Relaxed surfaces of In5CuAl4F30 (P-1)

Miller indices refer to the conventional cell with roughly a = 5.0 Å, b = 5.3 Å, c = 18.3 Å, alpha = 92.3°, beta = 97.8°, gamma = 90.0°. A slab's termination, or an adsorbate's site, needn't be the most stable one. Unless it was free, the lattice is the bulk crystal's, which may come from another functional.

A (001) slab (8 Al, 2 Cu, 60 F and 10 In atoms), relaxed in r2SCAN+rVV10:
80
Lattice="4.9441 0 0 0.0005 10.6959 0 0 0 32.155" pbc="T T F"
F 0.728 0.975 7.208
F 0.728 6.323 7.208
F 3.445 0.17 8.315
F 3.999 2.684 8.274
F 3.445 5.518 8.315
F 3.999 8.032 8.274
Al 4.934 1.153 8.707
Al 4.935 6.501 8.706
In 2.478 3.861 8.968
In 2.479 9.209 8.968
F 1.389 2.183 9.338
F 0.788 4.947 9.346
F 1.389 7.531 9.338
F 0.788 10.295 9.346
F 4.274 1.345 10.435
F 4.274 6.693 10.435
F 3.226 4.029 10.865
F 3.226 9.376 10.865
F 1.685 0.39 11.97
F 1.049 3.274 11.952
F 1.685 5.738 11.97
F 1.049 8.622 11.951
In 0.001 1.533 12.4
In 0.001 6.882 12.4
Al 2.493 4.21 12.505
Al 2.493 9.558 12.505
F 3.303 2.669 12.969
F 3.943 5.161 12.99
F 3.303 8.017 12.969
F 3.943 10.509 12.99
F 1.792 4.387 14.138
F 1.792 9.735 14.138
F 0.736 1.715 14.355
F 0.736 7.064 14.355
F 3.401 1.063 15.518
F 4.197 3.598 15.537
F 3.401 6.411 15.518
F 4.197 8.946 15.537
Cu 0.007 1.965 16.077
In 2.479 4.639 16.078
Cu 0.007 7.313 16.077
In 2.48 9.987 16.077
F 0.762 0.332 16.618
F 1.558 2.868 16.637
F 0.762 5.68 16.618
F 1.558 8.215 16.637
F 4.222 2.215 17.8
F 4.223 7.562 17.8
F 3.167 4.891 18.017
F 3.167 10.239 18.017
F 1.655 1.262 19.186
F 1.015 4.117 19.165
F 1.655 6.61 19.186
F 1.016 9.465 19.165
Al 2.466 5.068 19.65
Al 2.466 10.416 19.65
In 0.013 2.397 19.755
In 0.013 7.744 19.755
F 3.91 0.656 20.203
F 3.273 3.54 20.185
F 3.91 6.004 20.204
F 3.274 8.888 20.185
F 1.732 5.25 21.29
F 1.733 10.598 21.29
F 0.685 2.585 21.72
F 0.685 7.933 21.72
F 3.569 1.747 22.817
F 4.17 4.331 22.809
F 3.569 7.095 22.817
F 4.171 9.679 22.809
In 2.48 0.069 23.187
In 2.48 5.417 23.187
Al 0.024 2.777 23.448
Al 0.024 8.125 23.449
F 1.513 3.76 23.84
F 1.513 9.108 23.84
F 0.96 1.246 23.881
F 0.96 6.594 23.881
F 4.23 2.956 24.947
F 4.23 8.303 24.947

A (001) slab (16 Al, 4 Cu, 120 F and 20 In atoms), relaxed in r2SCAN+rVV10 with the first 92 atoms held:
160
Lattice="4.9441 0 0 0.0005 10.6959 0 0 0 50.2557" pbc="T T F"
F 3.412 1.055 15.496
F 4.196 3.595 15.528
F 3.412 6.403 15.496
F 4.196 8.943 15.528
Cu 0.007 1.965 16.077
In 2.479 4.639 16.077
Cu 0.007 7.313 16.077
In 2.48 9.987 16.077
F 0.762 0.335 16.627
F 0.762 5.683 16.627
F 1.546 2.875 16.659
F 1.546 8.223 16.659
F 4.188 2.212 17.775
F 4.188 7.56 17.775
F 3.148 4.885 18.028
F 3.148 10.233 18.028
F 1.672 1.257 19.215
F 1.013 4.134 19.205
F 1.672 6.605 19.215
F 1.014 9.482 19.205
In 0.008 2.39 19.702
Al 2.478 5.064 19.695
In 0.008 7.738 19.702
Al 2.478 10.412 19.695
F 3.942 0.644 20.194
F 3.279 3.523 20.182
F 3.942 5.992 20.194
F 3.28 8.871 20.182
F 1.81 5.248 21.362
F 1.81 10.595 21.362
F 0.679 2.579 21.655
F 0.679 7.927 21.655
F 3.488 1.835 22.822
F 4.154 4.305 22.837
F 3.488 7.183 22.822
F 4.154 9.653 22.837
In 2.481 0.088 23.316
Al 0.009 2.762 23.32
In 2.481 5.436 23.316
Al 0.01 8.11 23.32
F 0.809 1.218 23.801
F 1.475 3.689 23.815
F 0.81 6.566 23.801
F 1.476 9.037 23.815
F 4.285 2.944 24.985
F 4.286 8.292 24.985
F 3.152 0.278 25.271
F 3.152 5.625 25.271
F 1.018 4.88 26.441
F 1.018 10.228 26.441
F 1.684 2.003 26.455
F 1.684 7.351 26.455
Al 2.484 0.46 26.935
In 0.012 3.134 26.939
Al 2.484 5.808 26.935
In 0.012 8.482 26.939
F 3.949 1.387 27.433
F 3.284 4.264 27.419
F 3.949 6.735 27.433
F 3.284 9.612 27.419
F 1.814 0.642 28.601
F 1.814 5.99 28.601
F 0.683 3.322 28.893
F 0.684 8.67 28.893
F 3.495 2.577 30.062
F 4.158 5.046 30.074
F 3.496 7.925 30.062
F 4.158 10.394 30.074
In 2.485 0.831 30.554
Al 0.015 3.505 30.561
In 2.485 6.179 30.554
Al 0.016 8.853 30.561
F 0.821 1.964 31.041
F 0.822 7.312 31.041
F 1.48 4.435 31.051
F 1.48 9.783 31.051
F 4.29 3.685 32.228
F 4.29 9.033 32.228
F 3.25 1.009 32.481
F 3.25 6.357 32.481
F 0.947 0.346 33.596
F 1.731 2.886 33.628
F 0.947 5.694 33.596
F 1.731 8.234 33.628
Cu 2.486 1.256 34.178
In 0.014 3.93 34.178
Cu 2.486 6.604 34.178
In 0.014 9.278 34.178
F 3.241 4.974 34.728
F 3.242 10.322 34.728
F 4.025 2.166 34.76
F 4.025 7.514 34.76
F 0.731 0.972 7.212
F 0.731 6.32 7.212
F 3.448 0.169 8.32
F 4.003 2.682 8.279
F 3.448 5.517 8.32
F 4.003 8.031 8.279
Al 4.938 1.151 8.712
Al 4.938 6.499 8.712
In 2.481 3.859 8.97
In 2.482 9.207 8.97
F 1.393 2.181 9.342
F 0.791 4.945 9.35
F 1.393 7.529 9.342
F 0.792 10.293 9.35
F 4.278 1.343 10.44
F 4.278 6.691 10.44
F 3.229 4.026 10.868
F 3.229 9.374 10.868
F 1.689 0.388 11.974
F 1.052 3.271 11.955
F 1.689 5.736 11.974
F 1.053 8.619 11.954
In 0.006 1.53 12.406
In 0.006 6.879 12.406
Al 2.496 4.206 12.506
Al 2.497 9.554 12.506
F 3.307 2.666 12.971
F 3.947 5.157 12.991
F 3.307 8.013 12.971
F 3.948 10.505 12.992
F 1.793 4.383 14.14
F 1.793 9.731 14.14
F 0.749 1.716 14.36
F 0.749 7.064 14.36
F 1.744 1.505 35.895
F 1.744 6.853 35.895
F 0.701 4.187 36.116
F 0.701 9.534 36.116
F 4.13 0.556 37.285
F 3.49 3.412 37.264
F 4.13 5.904 37.285
F 3.49 8.761 37.264
Al 4.941 4.363 37.749
Al 4.941 9.711 37.749
In 2.488 1.691 37.849
In 2.488 7.039 37.849
F 0.804 2.833 38.282
F 1.441 5.298 38.301
F 0.804 8.181 38.282
F 1.441 10.646 38.301
F 4.209 4.543 39.388
F 4.209 9.891 39.388
F 3.159 1.878 39.815
F 3.159 7.226 39.815
F 1.1 1.04 40.914
F 1.702 3.624 40.906
F 1.1 6.388 40.914
F 1.702 8.972 40.906
In 0.012 4.71 41.286
In 0.012 10.058 41.286
Al 2.499 2.07 41.544
Al 2.499 7.418 41.544
F 3.989 3.052 41.936
F 3.99 8.4 41.936
F 3.434 0.539 41.977
F 3.434 5.887 41.976
F 1.762 2.249 43.043
F 1.762 7.597 43.043
